Relaxed surfaces of Ta4Nb3Pt (P4/mmm)

Miller indices refer to the conventional cell with roughly a = 6.5 Å, c = 3.3 Å. A slab's termination, or an adsorbate's site, needn't be the most stable one. Unless it was free, the lattice is the bulk crystal's, which may come from another functional.

A (110) slab (6 Nb, 2 Pt and 8 Ta atoms), relaxed in RPBE with the first 8 atoms held:
16
Lattice="3.3565 0 0 0 9.2787 0 0 0 21.8714" pbc="T T F"
Nb 1.678 2.286 6.235
Nb 1.678 6.993 6.235
Ta 0 0 6.328
Ta 0 4.639 6.32
Pt 1.678 0 8.532
Ta 0 2.332 8.532
Nb 1.678 4.639 8.532
Ta 0 6.947 8.532
Nb 1.678 2.264 10.84
Ta 0 4.639 10.845
Nb 1.678 7.015 10.84
Ta 0 0 10.937
Ta 0 2.321 13.043
Pt 1.678 4.639 12.967
Ta 0 6.957 13.043
Nb 1.678 0 13.218

A (110) slab (6 Nb, 2 Pt and 8 Ta atoms), relaxed in RPBE with the first 8 atoms held:
16
Lattice="3.3565 0 0 0 9.2787 0 0 0 21.8714" pbc="T T F"
Nb 1.678 0 6.204
Ta 0 2.318 6.329
Ta 0 6.961 6.329
Pt 1.678 4.639 6.392
Ta 0 0 8.507
Nb 1.678 2.32 8.52
Ta 0 4.639 8.532
Nb 1.678 6.959 8.52
Pt 1.678 0 10.812
Nb 1.678 4.639 10.846
Ta 0 2.321 10.872
Ta 0 6.958 10.872
Ta 0 0 13.039
Ta 0 4.639 13.06
Nb 1.678 2.284 13.154
Nb 1.678 6.995 13.154

A (110) slab with OH added as an adsorbate (1 H, 12 Nb, 1 O, 4 Pt and 16 Ta atoms), relaxed in RPBE with the first 16 atoms held:
34
Lattice="6.713 0 0 0 9.2787 0 0 0 21.8714" pbc="T T F"
Nb 1.678 0 6.204
Nb 5.035 0 6.204
Ta 0 2.318 6.329
Ta 3.357 2.318 6.329
Ta 0 6.961 6.329
Ta 3.357 6.961 6.329
Pt 1.678 4.639 6.392
Pt 5.035 4.639 6.392
Ta 0 0 8.507
Ta 3.357 0 8.507
Nb 1.678 2.32 8.52
Nb 5.035 2.32 8.52
Ta 0 4.639 8.532
Ta 3.357 4.639 8.532
Nb 1.678 6.959 8.52
Nb 5.035 6.959 8.52
Pt 1.615 0.005 10.805
Pt 5.098 0.005 10.805
Nb 1.682 4.638 10.849
Nb 5.031 4.638 10.849
Ta 0 2.339 10.912
Ta 3.357 2.33 10.859
Ta 0 6.945 10.877
Ta 3.356 6.954 10.86
Ta 3.357 9.273 12.931
Ta 0 0.003 13.089
Ta 3.357 4.629 13.082
Ta 0 4.705 13.06
Nb 1.705 2.326 13.217
Nb 5.008 2.326 13.217
Nb 1.67 6.99 13.163
Nb 5.042 6.989 13.163
O 0 1.514 14.59
H 0.001 1.39 15.553

A (110) slab with OH added as an adsorbate (1 H, 12 Nb, 1 O, 4 Pt and 16 Ta atoms), relaxed in RPBE with the first 16 atoms held:
34
Lattice="6.713 0 0 0 9.2787 0 0 0 21.8714" pbc="T T F"
Nb 1.678 0 6.204
Nb 5.035 0 6.204
Ta 0 2.318 6.329
Ta 3.357 2.318 6.329
Ta 0 6.961 6.329
Ta 3.357 6.961 6.329
Pt 1.678 4.639 6.392
Pt 5.035 4.639 6.392
Ta 0 0 8.507
Ta 3.357 0 8.507
Nb 1.678 2.32 8.52
Nb 5.035 2.32 8.52
Ta 0 4.639 8.532
Ta 3.357 4.639 8.532
Nb 1.678 6.959 8.52
Nb 5.035 6.959 8.52
Pt 1.685 0 10.835
Pt 5.028 0 10.818
Nb 5.035 4.639 10.814
Ta 3.36 2.329 10.868
Ta 6.71 2.326 10.866
Nb 1.678 4.639 10.869
Ta 3.36 6.95 10.868
Ta 6.71 6.952 10.866
Ta 0.003 0 13.053
Ta 3.352 0 13.06
Nb 1.679 2.234 13.135
Nb 5.034 2.291 13.147
Ta 3.416 4.639 13.1
Ta 6.655 4.639 13.099
Nb 1.679 7.045 13.135
Nb 5.034 6.987 13.147
O 1.678 4.639 14.469
H 1.677 4.639 15.441

A (110) slab with OH added as an adsorbate (1 H, 12 Nb, 1 O, 4 Pt and 16 Ta atoms), relaxed in RPBE with the first 16 atoms held:
34
Lattice="6.713 0 0 0 9.2787 0 0 0 21.8714" pbc="T T F"
Nb 1.678 0 6.204
Nb 5.035 0 6.204
Ta 0 2.318 6.329
Ta 3.357 2.318 6.329
Ta 0 6.961 6.329
Ta 3.357 6.961 6.329
Pt 1.678 4.639 6.392
Pt 5.035 4.639 6.392
Ta 0 0 8.507
Ta 3.357 0 8.507
Nb 1.678 2.32 8.52
Nb 5.035 2.32 8.52
Ta 0 4.639 8.532
Ta 3.357 4.639 8.532
Nb 1.678 6.959 8.52
Nb 5.035 6.959 8.52
Pt 1.573 0 10.829
Pt 5.148 0 10.833
Nb 1.679 4.639 10.839
Nb 5.034 4.639 10.836
Ta 0.002 2.328 10.893
Ta 3.354 2.323 10.853
Ta 0.002 6.951 10.893
Ta 3.354 6.956 10.853
Ta 3.362 0 12.853
Nb 1.687 2.337 13.148
Nb 5.021 2.337 13.136
Ta 0 4.639 13.06
Ta 3.354 4.639 13.06
Nb 1.687 6.941 13.148
Nb 5.021 6.941 13.136
Ta 6.695 0 13.351
O 0.064 0 15.277
H 6.1 0 15.969
